Relaxed point defects in In2WO6 (P212121)

Each is one defect in a periodic cell, named by the atoms that it adds and removes. Nearby atoms may have rearranged, and its site needn't be the most stable one. Unless it was free, the lattice is the bulk crystal's, which may come from another functional.

O in place of one W atom (In32O97W15, charge +4), loosely relaxed in r2SCAN:
144
Lattice="9.6609 0 0 4.8304 -8.9219 0 0 0 -20.5361" pbc="T T T"
O 10.807 -7.668 -20.254
O 6.106 -4.724 -20.335
O 10.921 -4.673 -20.3
O 5.917 -7.688 -20.163
O 5.935 -1.462 -20.081
O 1.019 -1.483 -19.906
In 4.85 -3.346 -19.266
W 4.892 -0.082 -19.305
In 7.235 -6.39 -19.181
In 12.024 -6.326 -19.197
In 9.626 -3.336 -19.233
W 9.586 -0.028 -19.223
O 3.798 -1.489 -18.671
O 8.551 -1.492 -18.637
O 8.643 -7.688 -18.358
O 13.395 -7.653 -18.312
O 3.485 -4.657 -18.276
O 8.299 -4.694 -18.288
O 10.776 -8.766 -17.755
O 5.873 -8.762 -17.685
O 6.169 -3.12 -17.581
O 10.992 -3.098 -17.553
O 6.133 -5.876 -17.416
O 10.975 -5.841 -17.421
In 2.422 -1.286 -17.055
In 7.236 -1.321 -16.987
W 7.238 -4.465 -16.673
W 2.428 -4.425 -16.679
In 4.809 -7.251 -16.364
In 9.649 -7.238 -16.443
O 3.507 -2.956 -16.103
O 8.329 -2.996 -16.097
O 8.315 -8.824 -15.733
O 13.12 -8.828 -15.717
O 3.496 -5.686 -15.72
O 8.318 -5.715 -15.732
O 6.141 -4.39 -15.119
O 10.985 -4.363 -15.113
O 1.317 -1.237 -15.094
O 6.116 -1.248 -15.09
O 10.942 -7.423 -14.751
O 6.137 -7.427 -14.703
In 4.802 -2.816 -14.397
In 9.645 -2.781 -14.414
W 7.235 -8.905 -14.165
W 11.997 -8.884 -14.144
In 7.215 -5.748 -13.773
In 12.047 -5.72 -13.794
O 3.511 -1.37 -13.406
O 8.323 -1.362 -13.423
O 13.103 -7.535 -13.29
O 8.296 -7.57 -13.235
O 3.711 -4.267 -13.071
O 8.575 -4.299 -13.131
O 5.867 -3.211 -12.509
O 10.698 -3.203 -12.5
O 1.329 -0.206 -12.542
O 6.137 -0.186 -12.549
O 10.681 -5.977 -12.195
O 5.845 -5.922 -12.176
In 4.809 -7.739 -11.664
In 7.249 -1.905 -11.663
W 9.651 -4.532 -11.566
In 2.416 -1.877 -11.641
In 9.619 -7.789 -11.513
W 4.802 -4.473 -11.486
O 3.721 -5.859 -10.782
O 8.541 -5.893 -10.819
O 8.538 -3.194 -10.668
O 3.736 -3.107 -10.61
O 8.415 -0.181 -10.582
O 3.543 -0.23 -10.435
O 10.746 -4.287 -9.999
O 5.899 -4.203 -9.96
O 6.226 -1.295 -9.875
O 6.09 -7.516 -9.783
O 1.437 -1.405 -9.767
O 10.985 -7.521 -9.733
W 12.15 -8.844 -9.093
In 7.239 -5.546 -9.103
W 7.12 -8.809 -9.027
In 12.092 -5.585 -9.044
In 9.634 -2.668 -8.956
In 4.761 -2.383 -8.897
O 8.183 -7.335 -8.365
O 13.139 -7.382 -8.347
O 8.403 -1.23 -8.095
O 8.521 -4.322 -7.92
O 3.665 -4.119 -7.941
O 3.607 -0.982 -7.76
O 1.303 -0.156 -7.416
O 6.289 -0.168 -7.413
O 10.75 -5.898 -7.298
O 5.872 -5.752 -7.306
O 10.709 -3.202 -7.193
O 5.919 -2.998 -7.163
In 9.659 -7.741 -6.993
In 4.791 -7.605 -6.726
W 4.828 -4.424 -6.491
W 9.636 -4.616 -6.417
In 2.308 -1.837 -6.267
In 7.407 -1.714 -6.276
O 8.647 -6.169 -5.781
O 3.768 -5.874 -5.783
O 8.581 -3.313 -5.432
O 3.784 -3.07 -5.402
O 8.629 -0.126 -5.441
O 5.977 -7.683 -4.855
O 10.76 -4.597 -4.856
O 5.92 -4.371 -4.881
O 10.914 -7.888 -4.825
O 1.167 -1.503 -4.512
O 6.161 -1.309 -4.389
In 7.127 -5.99 -4.272
In 12.188 -6.029 -4.077
O 5.746 -0.019 -3.958
W 0.062 -0.067 -3.877
O 3.489 -0.091 -3.714
In 9.702 -3.248 -3.519
In 4.843 -3.092 -3.549
O 13.459 -7.542 -3.191
O 8.257 -7.829 -3.114
O 8.667 -1.387 -2.987
O 8.327 -4.739 -2.903
O 3.653 -1.107 -2.854
O 3.501 -4.528 -2.826
O 10.993 -8.677 -2.587
O 5.954 -8.753 -2.289
O 6.143 -5.734 -2.322
O 11.018 -5.73 -2.273
O 6.237 -2.978 -2.008
O 11.058 -2.928 -1.933
In 4.825 -7.064 -1.357
In 9.701 -7.097 -1.416
W 7.237 -4.503 -1.288
W 2.429 -4.376 -1.219
In 7.362 -1.296 -1.202
In 2.266 -1.107 -0.981
O 8.35 -3.149 -0.561
O 8.287 -5.873 -0.483
O 3.495 -3.019 -0.499
O 3.482 -5.766 -0.421
O 8.612 -8.712 -0.344
O 13.388 -8.741 -0.318

O in place of one W atom (In32O97W15, charge -2, atomic moments summing to 1.7 μB), loosely relaxed in r2SCAN:
144
Lattice="9.6609 0 0 4.8304 -8.9219 0 0 0 -20.5361" pbc="T T T"
O 11.111 -7.867 -20.501
O 6.201 -4.792 -20.292
O 10.941 -4.7 -20.217
O 5.909 -7.572 -20.077
O 5.849 -1.682 -19.981
O 1.176 -1.428 -19.925
O 4.9 -0.804 -19.427
In 4.834 -3.605 -19.328
W 0.065 -0.053 -19.259
In 7.534 -6.597 -19.214
In 9.7 -3.288 -19.232
In 11.858 -6.616 -19.12
O 3.957 -1.689 -18.798
O 8.595 -1.485 -18.64
O 13.462 -7.686 -18.285
O 8.399 -4.699 -18.259
O 3.505 -4.775 -18.239
O 8.46 -7.894 -17.939
O 5.889 -8.796 -17.629
O 11.014 -8.406 -17.594
O 6.183 -3.125 -17.592
O 11.151 -2.949 -17.606
O 6.226 -5.862 -17.456
O 10.926 -5.7 -17.409
In 2.728 -1.008 -17.158
In 7.191 -1.269 -17.087
W 7.27 -4.451 -16.73
W 2.445 -4.334 -16.734
In 4.825 -7.187 -16.432
In 9.651 -7.192 -16.375
O 3.564 -2.85 -16.156
O 8.339 -2.936 -16.13
O 13.144 -8.797 -15.705
O 3.514 -5.633 -15.713
O 8.361 -5.635 -15.667
O 8.447 -8.865 -15.528
O 6.163 -4.357 -15.128
O 11.035 -4.293 -15.121
O 1.329 -1.217 -15.085
O 6.149 -1.221 -15.114
O 6.154 -7.424 -14.766
O 10.971 -7.386 -14.703
In 4.816 -2.774 -14.414
In 9.639 -2.778 -14.441
W 12.055 -8.868 -14.165
W 7.182 -8.919 -14.133
In 7.208 -5.733 -13.805
In 12.056 -5.706 -13.816
O 3.488 -1.392 -13.352
O 8.33 -1.362 -13.421
O 8.243 -7.527 -13.187
O 13.127 -7.536 -13.24
O 3.73 -4.267 -13.094
O 8.549 -4.274 -13.098
O 6.136 -0.184 -12.569
O 5.872 -3.193 -12.508
O 10.683 -3.19 -12.519
O 1.291 -0.189 -12.527
O 5.828 -5.934 -12.204
O 10.673 -5.927 -12.209
In 7.235 -1.853 -11.652
In 9.627 -7.762 -11.567
In 2.386 -1.887 -11.622
In 4.807 -7.752 -11.539
W 4.805 -4.488 -11.514
W 9.62 -4.495 -11.527
O 3.718 -5.851 -10.77
O 8.547 -5.842 -10.761
O 8.56 -3.119 -10.664
O 3.735 -3.134 -10.643
O 3.518 -0.194 -10.528
O 8.343 -0.186 -10.547
O 5.936 -4.236 -9.995
O 10.762 -4.221 -10.004
O 1.313 -1.308 -9.873
O 6.159 -1.314 -9.884
O 6.132 -7.493 -9.77
O 10.959 -7.494 -9.783
W 7.206 -8.857 -9.028
W 12.035 -8.847 -9.034
In 7.212 -5.594 -8.986
In 12.05 -5.578 -9.005
In 4.819 -2.566 -8.891
In 9.629 -2.571 -8.902
O 8.247 -7.407 -8.341
O 13.072 -7.407 -8.335
O 3.709 -4.249 -7.975
O 8.527 -4.244 -7.97
O 3.449 -1.238 -8.04
O 8.288 -1.221 -8.034
O 6.126 -0.156 -7.466
O 1.305 -0.146 -7.446
O 5.852 -5.819 -7.295
O 10.688 -5.798 -7.311
O 5.903 -3.073 -7.131
O 10.724 -3.064 -7.135
In 9.629 -7.614 -6.765
In 4.783 -7.634 -6.723
W 4.778 -4.472 -6.378
W 9.607 -4.471 -6.383
In 2.39 -1.659 -6.152
In 7.235 -1.64 -6.143
O 3.701 -5.942 -5.795
O 8.531 -5.934 -5.801
O 3.711 -0.074 -5.487
O 3.708 -3.219 -5.441
O 8.555 -3.198 -5.439
O 8.563 -0.075 -5.419
O 10.743 -7.685 -4.883
O 5.908 -7.67 -4.822
O 5.898 -4.544 -4.831
O 10.721 -4.544 -4.833
O 1.082 -1.492 -4.472
O 5.863 -1.534 -4.535
In 7.229 -6.135 -4.1
In 12.046 -6.145 -4.106
W 4.808 -0.042 -3.906
W 0.012 -0.02 -3.808
In 9.708 -3.148 -3.486
In 4.862 -3.202 -3.449
O 8.597 -7.537 -3.165
O 13.406 -7.523 -3.102
O 3.76 -1.369 -2.995
O 8.594 -1.335 -2.945
O 3.47 -4.638 -2.841
O 8.323 -4.58 -2.846
O 10.799 -8.776 -2.442
O 5.955 -8.723 -2.302
O 6.212 -5.691 -2.236
O 10.987 -5.728 -2.228
O 11.044 -2.97 -1.868
O 6.26 -2.919 -1.875
In 9.704 -7.196 -1.278
In 4.871 -6.994 -1.325
W 12.056 -4.493 -1.197
W 7.335 -4.379 -1.217
In 2.461 -1.183 -1.208
In 7.177 -0.974 -1.157
O 3.529 -3.114 -0.547
O 8.292 -8.507 -0.351
O 8.438 -5.73 -0.405
O 8.334 -3.001 -0.447
O 13.565 -8.78 -0.326
O 3.49 -5.782 -0.335

O in place of one W atom (In32O97W15, charge -4), loosely relaxed in r2SCAN:
144
Lattice="9.6609 0 0 4.8304 -8.9219 0 0 0 -20.5361" pbc="T T T"
O 11 -7.844 -20.517
O 6.162 -4.805 -20.287
O 6.01 -7.652 -20.162
O 10.933 -4.755 -20.201
O 1.118 -1.464 -20.013
O 4.397 -0.61 -19.929
O 6.425 -1.9 -19.577
In 4.949 -3.353 -19.365
W 0.099 -0.044 -19.262
In 9.752 -3.289 -19.17
In 7.356 -6.437 -19.097
O 3.683 -1.559 -19.078
In 11.747 -6.758 -18.996
O 8.752 -1.451 -18.501
O 13.564 -7.568 -18.386
O 3.588 -4.549 -18.258
O 8.332 -4.58 -18.227
O 8.409 -7.747 -17.956
O 5.922 -8.723 -17.65
O 11.161 -2.853 -17.59
O 11.086 -8.247 -17.54
O 10.939 -5.552 -17.454
In 6.898 -1.215 -17.544
O 6.203 -5.779 -17.38
O 6.036 -3.127 -17.367
In 2.847 -0.84 -17.277
W 2.524 -4.225 -16.794
W 7.298 -4.338 -16.628
In 4.85 -7.121 -16.458
In 9.686 -7.141 -16.428
O 3.571 -2.724 -16.153
O 8.344 -2.902 -16.088
O 3.529 -5.571 -15.763
O 13.249 -8.704 -15.681
O 8.367 -5.616 -15.639
O 8.45 -8.822 -15.535
O 6.176 -1.186 -15.188
O 11.092 -4.231 -15.112
O 6.186 -4.335 -15.009
O 1.306 -1.181 -15.047
O 6.161 -7.404 -14.746
O 10.982 -7.38 -14.712
In 9.679 -2.786 -14.434
In 4.841 -2.729 -14.425
W 12.1 -8.882 -14.298
W 7.178 -8.904 -14.161
In 12.064 -5.704 -13.868
In 7.24 -5.745 -13.77
O 8.351 -1.358 -13.456
O 3.51 -1.374 -13.364
O 8.26 -7.52 -13.164
O 13.115 -7.5 -13.231
O 3.735 -4.264 -13.09
O 8.559 -4.256 -13.077
O 6.188 -0.189 -12.589
O 5.862 -3.165 -12.48
O 10.693 -3.179 -12.484
O 1.319 -0.168 -12.508
O 5.839 -5.917 -12.178
O 10.683 -5.91 -12.211
In 7.26 -1.816 -11.683
In 9.687 -7.799 -11.625
In 4.785 -7.745 -11.588
In 2.406 -1.859 -11.64
W 4.796 -4.475 -11.527
W 9.63 -4.501 -11.519
O 3.722 -5.841 -10.75
O 8.554 -5.839 -10.747
O 8.559 -3.102 -10.662
O 3.721 -3.127 -10.636
O 3.547 -0.185 -10.514
O 8.372 -0.184 -10.519
O 5.925 -4.229 -9.98
O 10.753 -4.235 -9.972
O 1.336 -1.325 -9.868
O 6.169 -1.315 -9.878
O 6.135 -7.508 -9.777
O 10.974 -7.507 -9.784
W 7.214 -8.862 -9.038
W 12.044 -8.861 -9.03
In 7.191 -5.61 -9.004
In 12.055 -5.599 -9.001
In 4.82 -2.578 -8.894
In 9.636 -2.584 -8.905
O 8.236 -7.415 -8.311
O 13.077 -7.425 -8.307
O 3.697 -4.26 -7.965
O 8.517 -4.278 -7.972
O 8.287 -1.252 -8.028
O 3.462 -1.244 -8.025
O 1.304 -0.175 -7.458
O 6.138 -0.166 -7.444
O 5.844 -5.826 -7.298
O 10.674 -5.846 -7.311
O 5.894 -3.086 -7.125
O 10.712 -3.099 -7.131
In 4.808 -7.652 -6.705
In 9.612 -7.66 -6.728
W 4.762 -4.486 -6.364
W 9.59 -4.518 -6.397
In 2.38 -1.671 -6.147
In 7.232 -1.678 -6.148
O 3.692 -5.964 -5.792
O 8.523 -5.974 -5.771
O 3.724 -0.118 -5.453
O 3.702 -3.239 -5.436
O 8.541 -3.247 -5.442
O 8.542 -0.106 -5.436
O 10.725 -4.595 -4.859
O 5.901 -7.725 -4.84
O 10.733 -7.729 -4.825
O 5.891 -4.565 -4.827
O 5.879 -1.595 -4.505
O 1.077 -1.546 -4.491
In 7.187 -6.217 -4.069
In 12.052 -6.171 -4.094
W 4.833 -0.121 -3.868
W 9.601 -0.108 -3.802
In 9.711 -3.242 -3.504
In 4.888 -3.284 -3.38
O 8.571 -7.621 -3.108
O 13.397 -7.574 -3.111
O 3.75 -1.452 -3.008
O 8.608 -1.422 -3.013
O 3.465 -4.703 -2.843
O 8.293 -4.641 -2.843
O 10.763 -8.87 -2.373
O 5.947 -8.768 -2.323
O 6.166 -5.709 -2.253
O 10.977 -5.778 -2.238
O 11.017 -3.089 -1.905
O 6.256 -2.921 -1.782
In 9.632 -7.158 -1.304
In 4.892 -7.053 -1.326
In 2.321 -1.321 -1.31
W 7.339 -4.375 -1.192
W 12.079 -4.599 -1.142
In 6.864 -0.857 -0.718
O 3.538 -3.189 -0.616
O 8.305 -5.889 -0.396
O 8.496 -3.219 -0.439
O 8.305 -8.818 -0.256
O 13.512 -8.795 -0.291
O 3.455 -5.899 -0.333

O in place of one W atom (In32O97W15, charge -6), loosely relaxed in r2SCAN:
144
Lattice="9.6609 0 0 4.8304 -8.9219 0 0 0 -20.5361" pbc="T T T"
O 10.629 -7.639 -20.353
O 6.256 -4.839 -20.353
O 11.062 -4.586 -20.18
O 5.658 -7.542 -20.098
O 3.999 -1.004 -20.149
O 1.117 -1.303 -19.948
In 7.487 -6.685 -19.479
O 6.459 -2.051 -19.406
In 5.058 -3.576 -19.174
In 9.734 -3.228 -19.243
W 9.538 -0.033 -19.234
In 11.793 -6.691 -19.031
O 3.754 -1.873 -18.995
O 8.785 -1.533 -18.344
O 13.447 -7.599 -18.216
O 3.536 -4.747 -18.234
O 8.392 -4.582 -18.244
O 8.354 -7.818 -18.042
O 5.839 -8.739 -17.603
O 11.039 -8.422 -17.585
O 11.143 -2.943 -17.602
O 6.263 -5.871 -17.482
In 2.765 -0.869 -17.466
O 10.908 -5.656 -17.41
In 6.928 -1.367 -17.384
O 6.016 -3.276 -17.222
W 2.471 -4.288 -16.773
W 7.359 -4.54 -16.709
In 9.69 -7.288 -16.511
In 4.89 -7.154 -16.434
O 3.545 -2.829 -16.165
O 8.286 -3.002 -16.043
O 8.399 -5.757 -15.661
O 3.534 -5.637 -15.724
O 13.244 -8.77 -15.628
O 3.576 -0.006 -15.634
O 11.067 -4.307 -15.103
O 6.166 -1.27 -15.127
O 6.204 -4.51 -14.995
O 1.275 -1.276 -15.018
O 6.178 -7.496 -14.737
O 10.963 -7.46 -14.711
In 4.882 -2.903 -14.501
In 9.618 -2.856 -14.442
W 7.253 -0.016 -14.271
W 2.376 -0.093 -14.217
In 12.07 -5.779 -13.88
In 7.266 -5.838 -13.768
O 3.531 -1.463 -13.416
O 8.35 -1.407 -13.415
O 8.291 -7.604 -13.199
O 13.109 -7.551 -13.2
O 3.737 -4.331 -13.082
O 8.571 -4.324 -13.074
O 6.184 -0.227 -12.551
O 5.872 -3.223 -12.491
O 10.701 -3.214 -12.497
O 1.353 -0.217 -12.515
O 5.855 -5.967 -12.161
O 10.702 -5.942 -12.215
In 2.425 -1.883 -11.66
In 7.244 -1.86 -11.669
In 4.821 -7.804 -11.603
In 9.694 -7.815 -11.632
W 4.809 -4.521 -11.531
W 9.656 -4.525 -11.522
O 3.735 -5.862 -10.725
O 8.58 -5.873 -10.746
O 3.741 -3.142 -10.654
O 8.573 -3.131 -10.672
O 3.572 -0.203 -10.525
O 8.402 -0.21 -10.511
O 5.945 -4.243 -9.986
O 10.781 -4.242 -9.991
O 1.362 -1.326 -9.882
O 6.191 -1.321 -9.876
O 6.163 -7.512 -9.786
O 11.003 -7.512 -9.798
W 7.251 -8.858 -9.046
W 12.073 -8.855 -9.03
In 7.224 -5.603 -8.996
In 12.064 -5.6 -8.986
In 4.837 -2.581 -8.919
In 9.652 -2.568 -8.926
O 8.269 -7.421 -8.31
O 13.106 -7.424 -8.304
O 8.566 -4.262 -8.014
O 3.724 -4.246 -7.982
O 3.476 -1.25 -8.047
O 8.296 -1.253 -8.029
O 1.322 -0.155 -7.475
O 6.149 -0.143 -7.465
O 5.879 -5.789 -7.297
O 10.706 -5.812 -7.315
O 10.756 -3.055 -7.163
O 5.911 -3.045 -7.145
In 4.858 -7.604 -6.706
In 9.668 -7.602 -6.705
W 4.764 -4.429 -6.363
W 9.605 -4.426 -6.39
In 2.41 -1.601 -6.146
In 7.214 -1.62 -6.132
O 3.727 -5.909 -5.79
O 8.557 -5.908 -5.799
O 8.562 -3.191 -5.506
O 3.803 -0.113 -5.491
O 8.563 -0.06 -5.486
O 3.723 -3.187 -5.448
O 5.924 -4.475 -4.853
O 10.777 -4.511 -4.885
O 5.932 -7.695 -4.848
O 10.847 -7.719 -4.848
O 1.146 -1.506 -4.48
O 5.912 -1.544 -4.471
In 7.179 -6.109 -4.131
In 12.067 -6.121 -4.082
W 9.574 -0.094 -3.82
W 4.856 -0.034 -3.83
O 8.635 -7.461 -3.353
In 9.95 -3.218 -3.378
In 4.949 -3.199 -3.346
O 8.631 -1.475 -3.181
O 13.398 -7.525 -3.143
O 3.788 -1.33 -2.953
O 3.515 -4.632 -2.884
O 8.32 -4.437 -2.867
O 5.783 -8.739 -2.277
O 10.706 -8.724 -2.288
O 6.254 -5.569 -2.304
O 10.919 -5.54 -2.335
O 1.61 -2.859 -1.795
O 6.223 -2.776 -1.709
In 4.97 -6.896 -1.411
In 9.587 -6.885 -1.429
W 7.424 -4.152 -1.191
W 2.528 -4.471 -1.122
In 2.433 -0.91 -1.107
O 7.893 -7.881 -0.773
O 3.293 -6.076 -0.477
O 3.861 -3.454 -0.541
O 8.56 -2.933 -0.517
O 8.56 -5.441 -0.325
In 6.207 -0.707 -0.331
O 13.116 -8.92 -0.015

O in place of one W atom (In32O97W15, charge +3, atomic moments summing to 0.8 μB), loosely relaxed in r2SCAN:
144
Lattice="9.6609 0 0 4.8304 -8.9219 0 0 0 -20.5361" pbc="T T T"
O 6.151 -4.696 -20.309
O 10.824 -7.673 -20.226
O 5.912 -7.647 -20.154
O 10.958 -4.632 -20.236
O 5.921 -1.45 -20.05
O 1.046 -1.456 -19.916
W 4.883 -0.063 -19.263
In 7.253 -6.396 -19.153
In 12.048 -6.347 -19.152
In 4.853 -3.347 -19.225
In 9.637 -3.32 -19.169
W 9.637 -0.025 -19.221
O 3.815 -1.477 -18.618
O 8.565 -1.474 -18.628
O 8.662 -7.663 -18.299
O 13.427 -7.655 -18.288
O 8.311 -4.691 -18.256
O 3.495 -4.663 -18.247
O 5.91 -8.751 -17.689
O 10.789 -8.744 -17.731
O 6.177 -3.1 -17.56
O 11.003 -3.08 -17.529
O 6.137 -5.855 -17.409
O 10.972 -5.833 -17.402
In 2.437 -1.283 -17.011
In 7.249 -1.306 -16.976
W 7.246 -4.453 -16.654
W 2.432 -4.423 -16.653
In 4.813 -7.233 -16.367
In 9.654 -7.231 -16.395
O 3.519 -2.96 -16.082
O 8.342 -2.981 -16.09
O 8.321 -8.818 -15.714
O 13.142 -8.823 -15.705
O 3.495 -5.686 -15.699
O 8.32 -5.7 -15.708
O 6.138 -4.374 -15.105
O 10.979 -4.363 -15.1
O 1.313 -1.227 -15.097
O 6.129 -1.227 -15.089
O 6.132 -7.415 -14.715
O 10.96 -7.415 -14.732
In 4.82 -2.781 -14.395
In 9.65 -2.77 -14.406
W 7.222 -8.888 -14.143
W 12.036 -8.877 -14.131
In 7.201 -5.745 -13.774
In 12.027 -5.733 -13.779
O 3.501 -1.367 -13.408
O 8.318 -1.367 -13.409
O 13.121 -7.539 -13.261
O 8.291 -7.552 -13.248
O 3.709 -4.282 -13.093
O 8.555 -4.296 -13.129
O 1.306 -0.199 -12.562
O 5.843 -3.198 -12.495
O 10.681 -3.208 -12.508
O 6.131 -0.179 -12.548
O 10.66 -5.963 -12.189
O 5.842 -5.928 -12.172
In 2.391 -1.882 -11.66
In 7.212 -1.876 -11.654
In 4.823 -7.752 -11.599
W 9.607 -4.521 -11.556
In 9.614 -7.776 -11.542
W 4.769 -4.497 -11.518
O 3.697 -5.866 -10.784
O 8.52 -5.877 -10.806
O 8.512 -3.167 -10.683
O 3.687 -3.145 -10.643
O 8.35 -0.149 -10.579
O 3.513 -0.213 -10.52
O 5.876 -4.222 -9.962
O 10.722 -4.249 -10.001
O 1.306 -1.314 -9.879
O 6.094 -7.51 -9.765
O 6.194 -1.287 -9.844
O 10.94 -7.485 -9.735
W 7.159 -8.869 -9.054
W 12.089 -8.809 -9.083
In 7.196 -5.591 -9.07
In 12.048 -5.571 -9.041
In 9.613 -2.613 -8.98
In 4.79 -2.522 -8.949
O 8.21 -7.387 -8.39
O 13.111 -7.368 -8.356
O 8.377 -1.186 -8.093
O 8.494 -4.251 -7.968
O 3.451 -1.226 -8.028
O 3.646 -4.195 -7.918
O 1.354 -0.145 -7.388
O 6.254 -0.084 -7.381
O 5.844 -5.783 -7.281
O 10.73 -5.815 -7.271
O 10.679 -3.113 -7.191
O 5.876 -3.035 -7.147
In 9.636 -7.614 -6.93
In 4.784 -7.644 -6.744
W 4.791 -4.451 -6.453
W 9.587 -4.497 -6.428
In 7.362 -1.685 -6.311
In 2.367 -1.804 -6.238
O 8.511 -5.993 -5.914
O 3.752 -5.944 -5.753
O 4.065 -0.356 -5.639
O 8.552 -3.229 -5.417
O 8.585 -0.109 -5.402
O 3.704 -3.22 -5.334
O 5.927 -4.442 -4.864
O 5.96 -7.664 -4.805
O 10.711 -4.564 -4.839
O 5.81 -1.535 -4.705
O 4.923 -0.499 -4.578
O 1.137 -1.488 -4.502
O 10.255 -7.235 -4.367
In 7.19 -6.002 -4.25
In 12.211 -5.944 -4.036
W 0.074 -0.037 -3.857
O 9.207 -7.149 -3.564
In 4.915 -3.2 -3.476
In 9.709 -3.184 -3.486
O 13.396 -7.558 -3.142
O 8.391 -4.707 -2.873
O 8.66 -1.36 -2.921
O 3.584 -4.578 -2.742
O 6.022 -8.747 -2.31
O 6.258 -5.805 -2.275
O 4.366 -1.209 -2.339
O 11.103 -5.716 -2.164
O 5.406 -0.419 -2.093
O 6.379 -3.033 -1.998
O 11.16 -2.911 -1.951
In 4.825 -7.058 -1.362
In 9.723 -7.098 -1.379
W 7.308 -4.523 -1.242
W 2.45 -4.378 -1.142
In 7.41 -1.335 -1.11
In 2.318 -1.1 -1.003
O 8.432 -3.174 -0.497
O 8.365 -5.868 -0.415
O 3.529 -3.007 -0.441
O 13.404 -8.725 -0.304
O 3.539 -5.744 -0.348
O 8.524 -8.636 -0.228

O in place of one W atom (In32O97W15, charge +1, atomic moments summing to 0.9 μB), loosely relaxed in r2SCAN:
144
Lattice="9.6609 0 0 4.8304 -8.9219 0 0 0 -20.5361" pbc="T T T"
O 6.192 -4.75 -20.296
O 10.809 -7.698 -20.209
O 10.944 -4.687 -20.235
O 5.9 -7.636 -20.149
O 5.919 -1.48 -19.986
O 1.086 -1.449 -19.972
W 9.642 -0.055 -19.28
In 7.309 -6.41 -19.207
In 12.052 -6.375 -19.166
In 4.892 -3.375 -19.243
In 9.669 -3.322 -19.217
W 4.877 -0.081 -19.242
O 3.827 -1.505 -18.58
O 8.61 -1.507 -18.611
O 8.662 -7.666 -18.255
O 13.42 -7.696 -18.299
O 8.348 -4.694 -18.263
O 3.531 -4.691 -18.235
O 5.907 -8.765 -17.707
O 10.785 -8.755 -17.693
O 6.198 -3.12 -17.558
O 11.032 -3.105 -17.551
O 6.18 -5.874 -17.427
O 10.998 -5.851 -17.398
In 2.428 -1.284 -17.016
In 7.27 -1.313 -16.987
W 7.27 -4.473 -16.677
W 2.459 -4.439 -16.666
In 4.833 -7.253 -16.411
In 9.669 -7.244 -16.384
O 3.522 -2.968 -16.068
O 8.354 -2.987 -16.087
O 8.321 -8.834 -15.699
O 13.157 -8.828 -15.697
O 3.519 -5.707 -15.699
O 8.343 -5.704 -15.697
O 6.157 -4.379 -15.118
O 10.996 -4.381 -15.107
O 1.309 -1.238 -15.096
O 6.15 -1.235 -15.09
O 6.137 -7.418 -14.734
O 10.974 -7.422 -14.72
In 4.837 -2.78 -14.392
In 9.658 -2.8 -14.403
W 7.212 -8.892 -14.141
W 12.062 -8.886 -14.128
In 7.202 -5.738 -13.777
In 12.042 -5.735 -13.779
O 3.497 -1.37 -13.403
O 8.331 -1.375 -13.403
O 8.284 -7.547 -13.246
O 13.125 -7.549 -13.234
O 3.734 -4.288 -13.104
O 8.563 -4.297 -13.113
O 1.296 -0.19 -12.568
O 6.129 -0.193 -12.558
O 5.871 -3.209 -12.505
O 10.701 -3.216 -12.514
O 10.668 -5.953 -12.188
O 5.839 -5.945 -12.178
In 9.628 -7.768 -11.561
In 2.387 -1.876 -11.649
In 7.213 -1.866 -11.638
In 4.822 -7.763 -11.54
W 4.783 -4.504 -11.517
W 9.617 -4.512 -11.526
O 3.698 -5.851 -10.777
O 8.533 -5.86 -10.781
O 3.718 -3.131 -10.664
O 8.542 -3.137 -10.684
O 3.504 -0.185 -10.55
O 8.338 -0.17 -10.555
O 5.907 -4.228 -9.98
O 10.745 -4.229 -9.997
O 1.294 -1.275 -9.903
O 6.114 -7.482 -9.752
O 10.945 -7.47 -9.766
O 6.161 -1.279 -9.849
W 12.045 -8.802 -9.055
W 7.2 -8.857 -9.045
In 7.196 -5.595 -9.013
In 12.042 -5.565 -9.002
In 9.619 -2.557 -8.96
In 4.805 -2.564 -8.931
O 8.241 -7.403 -8.362
O 13.105 -7.368 -8.367
O 3.428 -1.252 -8.08
O 8.332 -1.189 -8.063
O 8.525 -4.232 -8
O 3.665 -4.219 -7.939
O 1.346 -0.132 -7.404
O 6.225 -0.048 -7.394
O 5.839 -5.794 -7.256
O 10.702 -5.816 -7.255
O 10.696 -3.079 -7.187
O 5.876 -3.057 -7.145
In 9.603 -7.591 -6.786
In 4.782 -7.63 -6.748
W 9.586 -4.455 -6.421
W 4.774 -4.437 -6.401
In 7.309 -1.635 -6.25
In 2.368 -1.745 -6.212
O 8.452 -5.907 -5.919
O 3.718 -5.955 -5.767
O 4.009 -0.346 -5.691
O 3.659 -3.231 -5.377
O 8.542 -3.19 -5.44
O 8.587 -0.063 -5.403
O 5.958 -7.657 -4.789
O 10.7 -4.521 -4.838
O 5.865 -4.426 -4.818
O 5.78 -1.554 -4.738
O 4.914 -0.457 -4.61
O 10.242 -7.192 -4.459
O 1.119 -1.481 -4.48
In 7.181 -5.975 -4.234
In 12.179 -5.941 -4.045
W 0.066 -0.012 -3.84
O 9.17 -7.128 -3.615
In 9.701 -3.143 -3.488
In 4.835 -3.033 -3.456
O 13.393 -7.538 -3.119
O 8.379 -4.643 -2.882
O 8.618 -1.34 -2.943
O 3.559 -4.537 -2.767
O 6.009 -8.755 -2.293
O 6.282 -5.816 -2.277
O 4.269 -1.252 -2.307
O 11.109 -5.77 -2.158
O 5.422 -0.355 -2.133
O 6.322 -3.075 -1.966
O 11.142 -2.939 -1.922
In 9.737 -7.237 -1.461
In 4.853 -7.043 -1.363
W 7.347 -4.502 -1.252
W 2.438 -4.414 -1.156
In 7.236 -1.26 -1.206
In 2.443 -1.142 -1.076
O 8.421 -5.893 -0.481
O 8.396 -3.126 -0.498
O 3.533 -5.786 -0.356
O 3.513 -3.102 -0.366
O 13.38 -8.763 -0.301
O 8.496 -8.629 -0.138
